Relaxed structures from a DFT study of these cases:
- the reaction O-H* + MoO2Cl2 → O-MoO2Cl* + HCl at a full inhibitor layer of butanethiol (bound by BuSH + OH* → C4H9S* + H2O; 2.7 per nm²), less one molecule per cell, on amorphous TiO2 with 4.1 OH per nm²
- MoO2Cl2 adsorbed on a full inhibitor layer of butanethiol (bound by BuSH + OH* → C4H9S* + H2O; 2.7 per nm²), less one molecule per cell, on amorphous TiO2 with 4.1 OH per nm²
- the reaction [C4H9S]* + MoO2Cl2 → Cl* + [C4H9S]MoO2Cl at a full inhibitor layer of butanethiol (bound by BuSH + OH* → C4H9S* + H2O; 2.7 per nm²), less one molecule per cell, on amorphous TiO2 with 4.1 OH per nm²
- the reaction O-H* + MoO2Cl2 → O-MoO2Cl* + HCl at a full inhibitor layer of butanethiol (bound by BuSH + OH* → C4H9S* + H2O; 2.7 per nm²) on amorphous TiO2 with 4.1 OH per nm²
- MoO2Cl2 adsorbed on a full inhibitor layer of butanethiol (bound by BuSH + OH* → C4H9S* + H2O; 2.7 per nm²) on amorphous TiO2 with 4.1 OH per nm²
- the reaction [C4H9S]* + MoO2Cl2 → Cl* + [C4H9S]MoO2Cl at a full inhibitor layer of butanethiol (bound by BuSH + OH* → C4H9S* + H2O; 2.7 per nm²) on amorphous TiO2 with 4.1 OH per nm²

They can include metastable forms and reference structures, such as a clean host or a free molecule. Learned potentials proposed many of the starting structures, and made any amorphous part.

A slab (C16Cl2H38MoO73S4Ti36), relaxed in r2SCAN+rVV10 with the first 47 atoms held:
170
Lattice="13 0 0 -6.5 11.2583 0 0 0 30" pbc="T T F"
O 7.145 3.862 6
O -3.152 5.491 6.403
O 4.19 3.112 6.476
O 3.922 0.177 6.751
Ti 8.773 4.061 6.781
O -2.293 8.465 6.923
O 9.6 2.466 7.042
Ti 5.65 3.967 7.07
Ti -2.344 6.75 7.475
Ti 3.905 1.723 7.724
O 5.365 5.664 7.66
Ti -2.189 10.043 7.885
O -0.652 6.258 7.987
Ti 9.406 1.253 8.396
O 8.118 4.448 8.43
O 4.618 8.38 8.356
O 4.009 11.092 8.418
O 5.609 2.754 8.466
O 7.615 0.843 8.588
O 2.293 1.978 8.579
O -0.467 9.516 8.633
O -3.709 9.711 8.83
Ti 5.281 6.845 9.042
O 4.681 0.531 9.054
O -3.212 6.684 9.059
O 7.301 7.459 9.077
O 1.489 4.777 9.332
O 6.505 10.214 9.357
Ti 4.756 9.804 9.48
Ti 6.247 1.338 9.596
Ti 8.244 5.801 9.605
Ti 0.101 5.889 9.558
Ti -5.105 9.102 9.731
O 9.809 2.031 9.945
O 3.756 6.204 9.909
Ti 1.299 1.832 10.098
Ti 0.307 9.35 10.187
O 2.165 9.78 10.227
O -0.526 1.768 10.281
O 6.402 5.481 10.282
O 0.693 7.411 10.531
Ti 2.87 4.807 10.566
O -1.097 5.112 10.661
O 4.293 3.589 10.766
O 5.373 8.192 10.752
O -0.17 11.157 10.923
O 1.778 0.325 10.963
O 6.782 2.578 11.101
Ti 10.992 1.424 11.2
O 8.908 5.051 11.161
O 1.805 3.087 11.33
O -1.364 8.981 11.305
O 4.388 10.731 11.259
O -4.398 8.759 11.428
Ti 5.791 4.267 11.452
Ti -2.449 4.959 11.841
Ti 2.683 10.133 11.949
O 10.694 3.056 12.149
O 1.943 5.521 12.097
O 8.805 0.727 12.188
O 4.634 5.615 12.304
Ti 1.533 7.305 12.265
O 3.131 8.159 12.31
Ti -2.855 8.578 12.318
Ti 5.08 7.523 12.377
O 0.95 9.34 12.433
O -2.424 6.772 12.527
Ti 2.176 0.077 12.731
Ti 7.48 1.843 12.692
Ti -0.72 10.378 12.669
O -2.674 10.556 12.799
O 6.795 6.978 12.973
O 11.958 1.193 13.103
Ti 1.841 3.392 13.204
O 6.188 3.937 13.356
O 6.293 0.713 13.481
O 5.504 9 13.466
O 2.202 1.649 13.565
O -5.545 10.367 13.649
O -2.22 4.757 13.797
O 0.51 6.888 13.845
Ti -1.498 3.003 13.875
O 0.229 3.664 13.937
O -3.766 8.203 14.042
Ti 7.303 8.336 14.036
O 3.553 10.5 14.045
Ti 5.461 10.826 13.962
O 8.285 2.728 14.109
Ti 4.657 5.038 14.138
H 0.472 5.95 14.099
O -1.037 9.115 14.062
O 3.154 4.069 14.248
Ti -2.937 6.456 14.409
O 4.225 6.792 14.488
H 7.245 0.42 14.858
O 8.508 5.664 14.91
Ti 7.361 4.307 15.006
O 10.669 2.342 15.321
Ti -0.147 8.165 15.319
O 1.398 9.097 15.401
O 7.982 0.449 15.506
O 5.812 5.07 15.611
O -1.724 6.884 15.625
H 0.19 2.071 15.716
O 6.728 7.905 15.665
H -2.696 9.765 15.737
Ti 2.837 10.123 15.697
H 1.496 0.895 15.813
Ti 8.957 2.046 15.877
Ti 4.995 7.394 16.073
S 5.905 11.076 16.199
C 0.572 1.227 16.288
H 3.269 2.133 16.347
O 4.01 8.878 16.347
O 7.966 3.377 16.501
C -2.619 9.947 16.808
Cl 0.868 6.577 16.913
H -2.342 10.995 16.962
H 1.407 3.656 17.142
H -4.681 10.264 17.071
H -4.227 8.599 17.248
C 3.208 2.49 17.38
Cl -1.542 4.339 17.41
S -1.116 9.053 17.422
H 3.859 3.363 17.461
C -3.916 9.611 17.508
S 9.644 0.445 17.681
C 0.801 1.67 17.725
C 1.78 2.847 17.778
H 0.823 11.036 17.759
Mo -1.644 6.605 17.882
H 3.608 1.712 18.036
S 4.623 6.241 18.019
O -3.315 6.784 18.026
H -0.156 1.961 18.165
H 1.185 0.833 18.317
C 8.028 0.136 18.511
H 7.35 2.179 18.529
H 2.966 7.925 18.482
H 1.78 3.246 18.798
C -3.921 9.771 19.021
H 5.448 0.615 19.068
C 3.607 7.314 19.116
C 7.46 1.348 19.231
H 6.921 9.971 19.184
H 1.713 10.571 19.206
H -3.678 10.807 19.287
O -1.038 6.701 19.449
H 7.518 8.322 19.376
H 2.144 5.79 19.487
H -3.133 9.15 19.46
C -5.269 9.369 19.606
H 5.325 3.05 19.695
H 4.292 7.969 19.66
C 6.098 1.033 19.846
H 8.158 1.686 20.004
C 2.777 6.467 20.07
C 5.444 2.269 20.45
H 4.323 5.052 20.538
H 6.203 0.248 20.603
H 2.092 7.139 20.602
H -5.289 9.489 20.69
H 4.456 2.041 20.855
C 3.602 5.675 21.075
H 6.05 2.681 21.26
H 2.168 4.079 21.378
H 4.192 6.369 21.684
C 2.737 4.799 21.971
H 2.017 5.398 22.533
H 3.341 4.24 22.687

A slab (C16Cl2H38MoO73S4Ti36), relaxed in r2SCAN+rVV10 with the first 47 atoms held:
170
Lattice="13 0 0 -6.5 11.2583 0 0 0 30" pbc="T T F"
O 7.145 3.862 6
O -3.152 5.491 6.403
O 4.19 3.112 6.476
O 3.922 0.177 6.751
Ti 8.773 4.061 6.781
O -2.293 8.465 6.923
O 9.6 2.466 7.042
Ti 5.65 3.967 7.07
Ti -2.344 6.75 7.475
Ti 3.905 1.723 7.724
O 5.365 5.664 7.66
Ti -2.189 10.043 7.885
O -0.652 6.258 7.987
Ti 9.406 1.253 8.396
O 8.118 4.448 8.43
O 4.618 8.38 8.356
O 4.009 11.092 8.418
O 5.609 2.754 8.466
O 7.615 0.843 8.588
O 2.293 1.978 8.579
O -0.467 9.516 8.633
O -3.709 9.711 8.83
Ti 5.281 6.845 9.042
O 4.681 0.531 9.054
O -3.212 6.684 9.059
O 7.301 7.459 9.077
O 1.489 4.777 9.332
O 6.505 10.214 9.357
Ti 4.756 9.804 9.48
Ti 6.247 1.338 9.596
Ti 8.244 5.801 9.605
Ti 0.101 5.889 9.558
Ti -5.105 9.102 9.731
O 9.809 2.031 9.945
O 3.756 6.204 9.909
Ti 1.299 1.832 10.098
Ti 0.307 9.35 10.187
O 2.165 9.78 10.227
O -0.526 1.768 10.281
O 6.402 5.481 10.282
O 0.693 7.411 10.531
Ti 2.87 4.807 10.566
O -1.097 5.112 10.661
O 4.293 3.589 10.766
O 5.373 8.192 10.752
O -0.17 11.157 10.923
O 1.778 0.325 10.963
O 6.788 2.581 11.107
Ti 10.99 1.413 11.201
O 8.91 5.046 11.158
O 4.383 10.722 11.245
O 1.799 3.092 11.331
O -1.343 8.963 11.329
O -4.428 8.728 11.435
Ti 5.795 4.268 11.454
Ti -2.442 4.929 11.837
Ti 2.686 10.11 11.932
O 1.948 5.517 12.101
O 8.836 0.69 12.236
O 10.691 3.038 12.168
O 4.642 5.626 12.313
Ti 1.54 7.316 12.272
O 3.148 8.169 12.341
Ti -2.864 8.56 12.288
Ti 5.103 7.546 12.383
O 0.959 9.341 12.438
O -2.408 6.759 12.504
Ti 2.203 0.106 12.732
Ti 7.499 1.826 12.686
Ti -0.723 10.398 12.685
O -2.681 10.542 12.743
O 6.816 6.959 12.967
O 11.913 1.174 13.088
Ti 1.881 3.427 13.207
O 6.207 3.963 13.375
O 5.588 9.053 13.383
O 6.287 0.749 13.469
O 2.301 1.687 13.538
O -5.484 10.386 13.697
O -2.128 4.753 13.777
O 0.547 6.943 13.849
Ti -1.458 2.96 13.898
H 0.231 6.029 13.939
O 0.275 3.601 13.966
O -3.707 8.189 14.037
Ti 7.359 8.34 13.977
Ti 5.542 10.848 14.022
O 8.294 2.706 14.108
Ti 4.715 5.068 14.136
O -1.002 9.341 14.18
O 3.188 4.132 14.267
O 3.678 10.486 14.262
Ti -2.843 6.443 14.399
O 4.328 6.854 14.506
H 7.262 0.301 14.909
Ti 7.413 4.302 15.023
O 8.612 5.612 14.971
O 10.661 2.442 15.377
Ti -0.218 8.254 15.371
O 8.019 0.335 15.525
O -1.536 6.87 15.49
O 1.529 8.886 15.53
O 5.887 5.149 15.62
O 6.758 7.961 15.607
H 4.517 2.151 15.694
H 1.837 5.993 15.688
Ti 2.887 9.991 15.836
H 2.096 1.545 15.857
Ti 8.956 1.982 15.859
H -4.831 10.252 15.993
S 12.628 0.282 16.129
Ti 5.097 7.299 16.129
H -2.593 11.032 16.075
O 7.968 3.312 16.501
O 4.158 8.774 16.514
H -0.085 4.789 16.638
C 4.642 1.701 16.684
H 1.353 3.787 16.726
C -5.212 11.001 16.685
C 3.693 0.521 16.85
C 2.229 0.941 16.757
H 5.683 1.382 16.788
C 1.705 5.912 16.768
H -3.032 8.364 16.988
C 0.887 4.686 17.141
H 1.24 6.824 17.155
H 4.455 2.481 17.428
S 3.403 5.841 17.453
S -0.747 8.977 17.494
H 1.963 1.576 17.607
S 9.743 0.462 17.673
H -5.359 10.519 17.655
H 3.882 0.024 17.806
H 8.652 6.471 17.81
H -1.851 6.279 17.856
C -2.416 8.352 17.891
H 0.898 11.154 17.925
Cl 5.954 6.901 18.402
H -1.291 3.591 18.475
C -2.387 6.966 18.518
C 8.171 0.246 18.612
H 7.583 2.319 18.611
H 0.033 2.442 18.551
H 9.577 4.324 18.648
C 0.658 4.523 18.638
H -2.844 9.075 18.59
O 2.171 8.343 18.657
C 9.199 6.455 18.76
C -0.322 3.399 18.941
H 0.285 5.469 19.047
H 1.615 4.335 19.136
Mo 3.621 7.631 19.166
C 7.726 1.508 19.33
C 9.153 5.051 19.344
H 1.877 10.695 19.316
H 5.68 0.856 19.385
H 8.673 7.15 19.422
H 8.126 4.745 19.549
H -1.827 7.003 19.458
H 5.684 3.312 19.905
Cl 4.78 9.473 19.92
H 8.506 1.839 20.024
H -0.484 3.285 20.014
C 6.415 1.278 20.08
H 9.719 4.991 20.277
O 3.267 6.751 20.548
C 5.873 2.568 20.683
H 6.565 0.527 20.861
H 4.937 2.398 21.217
H 6.585 3.002 21.388

A slab (C16Cl2H38MoO73S4Ti36), relaxed in r2SCAN+rVV10 with the first 47 atoms held:
170
Lattice="13 0 0 -6.5 11.2583 0 0 0 30" pbc="T T F"
O 7.145 3.862 6
O -3.152 5.491 6.403
O 4.19 3.112 6.476
O 3.922 0.177 6.751
Ti 8.773 4.061 6.781
O -2.293 8.465 6.923
O 9.6 2.466 7.042
Ti 5.65 3.967 7.07
Ti -2.344 6.75 7.475
Ti 3.905 1.723 7.724
O 5.365 5.664 7.66
Ti -2.189 10.043 7.885
O -0.652 6.258 7.987
Ti 9.406 1.253 8.396
O 8.118 4.448 8.43
O 4.618 8.38 8.356
O 4.009 11.092 8.418
O 5.609 2.754 8.466
O 7.615 0.843 8.588
O 2.293 1.978 8.579
O -0.467 9.516 8.633
O -3.709 9.711 8.83
Ti 5.281 6.845 9.042
O 4.681 0.531 9.054
O -3.212 6.684 9.059
O 7.301 7.459 9.077
O 1.489 4.777 9.332
O 6.505 10.214 9.357
Ti 4.756 9.804 9.48
Ti 6.247 1.338 9.596
Ti 8.244 5.801 9.605
Ti 0.101 5.889 9.558
Ti -5.105 9.102 9.731
O 9.809 2.031 9.945
O 3.756 6.204 9.909
Ti 1.299 1.832 10.098
Ti 0.307 9.35 10.187
O 2.165 9.78 10.227
O -0.526 1.768 10.281
O 6.402 5.481 10.282
O 0.693 7.411 10.531
Ti 2.87 4.807 10.566
O -1.097 5.112 10.661
O 4.293 3.589 10.766
O 5.373 8.192 10.752
O -0.17 11.157 10.923
O 1.778 0.325 10.963
O 6.79 2.583 11.104
Ti 10.989 1.409 11.199
O 8.911 5.046 11.159
O 4.383 10.72 11.243
O 1.802 3.088 11.338
O -1.34 8.963 11.328
O -4.424 8.719 11.431
Ti 5.795 4.267 11.453
Ti -2.442 4.929 11.837
Ti 2.685 10.111 11.934
O 1.942 5.522 12.098
O 8.84 0.695 12.233
O 10.698 3.036 12.164
O 4.636 5.622 12.313
Ti 1.536 7.315 12.276
O 3.144 8.167 12.336
Ti -2.86 8.558 12.284
Ti 5.094 7.546 12.381
O 0.959 9.346 12.44
O -2.395 6.758 12.505
Ti 2.198 0.1 12.734
Ti 7.506 1.833 12.684
Ti -0.721 10.403 12.683
O -2.681 10.541 12.74
O 6.812 6.954 12.947
O 11.904 1.159 13.101
Ti 1.871 3.41 13.215
O 6.204 3.96 13.373
O 5.576 9.043 13.396
O 6.292 0.755 13.463
O 2.267 1.672 13.561
O -5.489 10.359 13.67
O -2.145 4.749 13.779
Ti -1.467 2.962 13.898
O 0.56 6.957 13.87
O 0.261 3.604 13.966
H 0.253 6.04 13.969
O -3.702 8.186 14.029
Ti 7.364 8.33 13.955
Ti 5.546 10.843 14.036
O 8.301 2.717 14.104
Ti 4.705 5.057 14.131
O -0.997 9.347 14.182
O 3.664 10.47 14.249
O 3.18 4.123 14.266
Ti -2.84 6.445 14.398
O 4.313 6.844 14.506
H 7.26 0.313 14.906
Ti 7.413 4.311 15.017
O 8.608 5.623 14.969
H 4.394 1.512 15.313
O 10.664 2.442 15.382
Ti -0.231 8.27 15.386
O 8.02 0.349 15.52
O -1.532 6.868 15.49
H -3.872 10.883 15.516
O 5.88 5.151 15.614
O 6.767 7.939 15.585
O 1.511 8.907 15.57
H 1.849 6.149 15.768
Ti 2.893 10 15.833
Ti 8.952 1.991 15.861
S 12.674 0.367 16.096
Ti 5.101 7.294 16.114
H 2.125 1.991 16.206
C 4.247 1.667 16.386
O 7.961 3.323 16.498
O 4.183 8.788 16.495
H 4.509 2.702 16.622
H 1.423 3.869 16.649
H -0.036 4.842 16.636
C -4.055 11.159 16.559
C 2.807 1.361 16.783
C 1.733 5.987 16.841
H 4.948 1.012 16.912
H 7.376 9.682 16.862
H -3.075 8.199 17.049
C -5.463 10.753 16.974
C 0.939 4.725 17.129
H -3.37 10.536 17.145
H 1.266 6.866 17.297
S 3.441 5.883 17.499
S -0.834 8.984 17.506
S 9.742 0.468 17.669
H 2.65 1.614 17.839
H -1.748 6.188 17.86
H 8.752 6.218 17.865
C -2.44 8.221 17.938
H 0.92 11.071 17.902
H -5.648 11.01 18.021
H -1.101 3.3 18.305
H 0.346 2.312 18.407
Cl 6.03 6.934 18.377
C -2.308 6.833 18.543
C 8.168 0.206 18.594
H 7.481 2.247 18.557
C 0.721 4.438 18.608
H 9.822 4.133 18.703
O 2.253 8.383 18.709
H -2.904 8.9 18.659
C -0.14 3.201 18.816
C 9.313 6.238 18.807
H 1.69 4.306 19.102
H 0.255 5.311 19.079
Mo 3.723 7.688 19.186
H 5.637 0.712 19.327
C 7.653 1.453 19.288
H 1.897 10.675 19.312
C 9.358 4.838 19.397
H -1.732 6.892 19.473
H 8.756 6.904 19.474
H 8.352 4.472 19.609
H 5.53 3.171 19.837
H -0.34 3.02 19.873
Cl 4.902 9.539 19.887
C 6.346 1.17 20.026
H 8.407 1.83 19.988
H 9.931 4.816 20.327
C 5.743 2.437 20.619
O 3.41 6.831 20.591
H 6.52 0.428 20.811
H 4.811 2.229 21.145
H 6.43 2.902 21.329

A slab (C16H38O71S4Ti36), relaxed in r2SCAN+rVV10 with the first 47 atoms held:
165
Lattice="13 0 0 -6.5 11.2583 0 0 0 30" pbc="T T F"
O 7.145 3.862 6
O -3.152 5.491 6.403
O 4.19 3.112 6.476
O 3.922 0.177 6.751
Ti 8.773 4.061 6.781
O -2.293 8.465 6.923
O 9.6 2.466 7.042
Ti 5.65 3.967 7.07
Ti -2.344 6.75 7.475
Ti 3.905 1.723 7.724
O 5.365 5.664 7.66
Ti -2.189 10.043 7.885
O -0.652 6.258 7.987
Ti 9.406 1.253 8.396
O 8.118 4.448 8.43
O 4.618 8.38 8.356
O 4.009 11.092 8.418
O 5.609 2.754 8.466
O 7.615 0.843 8.588
O 2.293 1.978 8.579
O -0.467 9.516 8.633
O -3.709 9.711 8.83
Ti 5.281 6.845 9.042
O 4.681 0.531 9.054
O -3.212 6.684 9.059
O 7.301 7.459 9.077
O 1.489 4.777 9.332
O 6.505 10.214 9.357
Ti 4.756 9.804 9.48
Ti 6.247 1.338 9.596
Ti 8.244 5.801 9.605
Ti 0.101 5.889 9.558
Ti -5.105 9.102 9.731
O 9.809 2.031 9.945
O 3.756 6.204 9.909
Ti 1.299 1.832 10.098
Ti 0.307 9.35 10.187
O 2.165 9.78 10.227
O -0.526 1.768 10.281
O 6.402 5.481 10.282
O 0.693 7.411 10.531
Ti 2.87 4.807 10.566
O -1.097 5.112 10.661
O 4.293 3.589 10.766
O 5.373 8.192 10.752
O -0.17 11.157 10.923
O 1.778 0.325 10.963
O 6.791 2.582 11.088
Ti 10.989 1.414 11.199
O 8.911 5.052 11.161
O 1.805 3.086 11.334
O -1.344 8.969 11.331
O 4.387 10.719 11.252
Ti 5.797 4.263 11.448
O -4.423 8.723 11.429
Ti -2.44 4.93 11.837
Ti 2.683 10.12 11.937
O 1.945 5.521 12.101
O 8.82 0.702 12.208
O 10.695 3.041 12.163
O 4.647 5.622 12.309
Ti 1.539 7.313 12.289
O 3.143 8.165 12.331
Ti -2.868 8.56 12.29
Ti 5.095 7.538 12.384
O 0.958 9.347 12.449
O -2.396 6.763 12.505
Ti 2.19 0.091 12.729
Ti 7.489 1.836 12.675
Ti -0.726 10.4 12.678
O -2.687 10.539 12.75
O 6.809 6.955 12.99
O 11.912 1.175 13.072
Ti 1.88 3.404 13.209
O 6.217 3.943 13.351
O 5.557 9.015 13.444
O 6.275 0.758 13.459
O 2.271 1.659 13.556
O -5.517 10.362 13.663
O -2.128 4.751 13.777
Ti -1.456 2.96 13.894
O 0.602 6.958 13.914
O 0.274 3.598 13.962
H 0.334 6.032 14.034
O -3.713 8.19 14.036
Ti 7.35 8.326 14.014
Ti 5.517 10.842 13.993
O 8.315 2.711 14.085
Ti 4.705 5.06 14.132
O -1.009 9.33 14.176
O 3.636 10.508 14.181
O 3.196 4.096 14.256
Ti -2.833 6.443 14.394
O 4.265 6.821 14.494
H 7.226 0.346 14.887
Ti 7.427 4.311 14.987
O 8.622 5.626 14.959
O 10.663 2.439 15.373
Ti -0.255 8.27 15.399
O 7.993 0.367 15.493
O -1.543 6.867 15.506
O 5.917 5.151 15.573
O 1.474 8.907 15.629
O 6.789 7.961 15.671
Ti 8.951 1.995 15.832
H 4.449 2.393 15.787
Ti 2.857 10.018 15.779
H -4.766 10.424 15.853
H 2.034 1.737 15.951
H -2.599 11.245 16.03
S 12.628 0.317 16.085
Ti 5.067 7.368 16.073
H 0.007 4.716 16.364
O 4.116 8.845 16.424
O 7.97 3.319 16.479
C -5.188 11.085 16.609
C 4.596 1.888 16.746
C 3.674 0.681 16.848
C 2.195 1.059 16.791
H 5.644 1.583 16.815
H 1.78 6.561 16.8
H -3.137 8.546 16.784
H 0.092 3.21 17.275
H 2.349 4.245 17.284
C 0.189 4.295 17.357
H 4.409 2.62 17.536
H 8.331 6.707 17.498
S -0.88 9.024 17.506
H -5.301 10.51 17.531
S 9.711 0.43 17.66
H 1.903 1.602 17.695
C -2.625 8.519 17.749
H 3.885 0.131 17.769
C 1.731 6.228 17.847
H -2.217 6.415 17.834
H 0.85 11.143 17.825
C 1.558 4.713 17.878
S 4.526 6.09 17.929
H -0.608 4.655 18.011
H 0.847 6.706 18.287
C -2.774 7.158 18.41
H -3.072 9.295 18.375
C 8.109 0.201 18.544
C 8.761 6.733 18.505
H 2.99 7.852 18.539
H 7.518 2.27 18.574
H 9.151 4.605 18.626
C 2.951 6.763 18.585
H 1.691 4.354 18.907
H 8.191 7.489 19.058
H 7.547 5.069 19.189
C 8.595 5.373 19.17
H 1.773 10.63 19.236
H 5.612 0.785 19.317
C 7.654 1.449 19.283
H -2.323 7.188 19.408
H 2.918 6.465 19.636
H 5.589 3.235 19.847
C 6.338 1.208 20.019
H 8.428 1.772 19.988
H 8.964 5.389 20.198
C 5.783 2.491 20.624
H 6.485 0.454 20.799
H 4.847 2.31 21.154
H 6.489 2.931 21.332

A slab (C16H38O71S4Ti36), relaxed in r2SCAN+rVV10 with the first 47 atoms held:
165
Lattice="13 0 0 -6.5 11.2583 0 0 0 30" pbc="T T F"
O 7.145 3.862 6
O -3.152 5.491 6.403
O 4.19 3.112 6.476
O 3.922 0.177 6.751
Ti 8.773 4.061 6.781
O -2.293 8.465 6.923
O 9.6 2.466 7.042
Ti 5.65 3.967 7.07
Ti -2.344 6.75 7.475
Ti 3.905 1.723 7.724
O 5.365 5.664 7.66
Ti -2.189 10.043 7.885
O -0.652 6.258 7.987
Ti 9.406 1.253 8.396
O 8.118 4.448 8.43
O 4.618 8.38 8.356
O 4.009 11.092 8.418
O 5.609 2.754 8.466
O 7.615 0.843 8.588
O 2.293 1.978 8.579
O -0.467 9.516 8.633
O -3.709 9.711 8.83
Ti 5.281 6.845 9.042
O 4.681 0.531 9.054
O -3.212 6.684 9.059
O 7.301 7.459 9.077
O 1.489 4.777 9.332
O 6.505 10.214 9.357
Ti 4.756 9.804 9.48
Ti 6.247 1.338 9.596
Ti 8.244 5.801 9.605
Ti 0.101 5.889 9.558
Ti -5.105 9.102 9.731
O 9.809 2.031 9.945
O 3.756 6.204 9.909
Ti 1.299 1.832 10.098
Ti 0.307 9.35 10.187
O 2.165 9.78 10.227
O -0.526 1.768 10.281
O 6.402 5.481 10.282
O 0.693 7.411 10.531
Ti 2.87 4.807 10.566
O -1.097 5.112 10.661
O 4.293 3.589 10.766
O 5.373 8.192 10.752
O -0.17 11.157 10.923
O 1.778 0.325 10.963
O 6.791 2.569 11.091
Ti 10.988 1.427 11.207
O 8.908 5.048 11.16
O -1.388 8.993 11.241
O 1.807 3.085 11.334
O 4.387 10.733 11.27
Ti 5.803 4.254 11.442
O -4.386 8.78 11.434
Ti -2.446 4.96 11.842
Ti 2.673 10.122 11.963
O 1.938 5.514 12.099
O 8.795 0.728 12.19
O 10.702 3.062 12.158
O 4.642 5.578 12.313
Ti 1.514 7.295 12.292
O 3.118 8.142 12.317
Ti -2.815 8.587 12.316
Ti 5.066 7.493 12.361
O 0.932 9.374 12.447
O -2.42 6.773 12.521
Ti -0.748 10.452 12.605
Ti 2.134 0.062 12.728
Ti 7.492 1.862 12.698
O -2.689 10.622 12.736
O 6.791 6.947 12.962
O 11.88 1.176 13.153
Ti 1.843 3.384 13.207
O 6.251 3.909 13.346
O 6.279 0.742 13.473
O 5.479 8.948 13.465
O 2.149 1.637 13.562
O -5.594 10.345 13.646
O -2.186 4.774 13.797
Ti -1.498 3.002 13.902
O 0.549 6.939 13.886
O -1.2 9.086 13.873
O 0.23 3.64 13.963
H 0.332 6.005 14.043
O -3.783 8.168 14.044
Ti 7.299 8.314 14.012
O 3.498 10.399 14.039
Ti 5.391 10.769 13.955
O 8.361 2.713 14.106
Ti 4.697 4.99 14.139
O 3.195 4.016 14.239
Ti -2.895 6.468 14.426
O 4.237 6.732 14.503
H 7.234 0.375 14.848
Ti 7.418 4.272 15.019
O 8.578 5.617 14.989
Ti -0.421 8.344 15.289
O 8.024 0.373 15.428
O 10.716 2.471 15.437
H 0.392 1.846 15.514
O 5.858 5.021 15.612
O -1.629 6.929 15.584
O 1.359 8.877 15.593
H -3.081 9.816 15.589
O 6.746 7.875 15.654
Ti 2.737 9.981 15.701
Ti 8.999 1.982 15.854
H 1.541 0.6 15.961
Ti 5.02 7.361 16.062
S 5.834 11.015 16.194
C 0.6 1.072 16.25
O 4.03 8.831 16.342
O 7.986 3.275 16.508
C -2.855 10.151 16.601
H -2.939 11.242 16.624
S -1.087 9.812 16.944
H 1.686 3.484 17.004
H -4.826 9.72 17.28
H 2.778 2.175 17.395
C 0.697 1.677 17.64
H -3.681 8.436 17.605
C -3.798 9.525 17.614
S 9.586 0.362 17.679
H 7.168 0.502 17.686
C 1.854 2.67 17.718
H -0.247 2.173 17.891
S 4.635 6.208 18.024
H 0.838 0.879 18.379
C 7.923 0.445 18.471
H 2.879 7.775 18.561
H 4.957 9.115 18.812
H 8.089 2.539 18.934
H 5.691 1.844 19.044
C -3.613 10.062 19.027
H 1.27 10.751 18.984
H -3.63 11.159 18.995
C 2.043 3.237 19.118
H 2.883 3.932 19.147
C 3.734 7.379 19.113
C 7.79 1.613 19.434
H 1.149 3.77 19.448
H -2.62 9.785 19.395
C 4.601 8.504 19.649
H -5.681 9.859 19.633
H 2.237 2.437 19.838
C 6.348 1.756 19.917
H 3.348 6.766 19.932
H -4.684 8.464 20.024
C -4.689 9.555 19.975
H 5.488 8.083 20.133
H 2.932 9.76 20.152
H 8.465 1.477 20.286
H 6.408 3.888 20.285
H 4.979 11.195 20.28
H 6.042 0.843 20.439
C 3.843 9.388 20.634
C 6.161 2.968 20.819
H -4.55 9.938 20.987
C 4.677 10.565 21.12
H 5.129 3.053 21.163
H 3.514 8.785 21.488
H 5.584 10.222 21.623
H 6.804 2.906 21.7
H 4.12 11.188 21.823
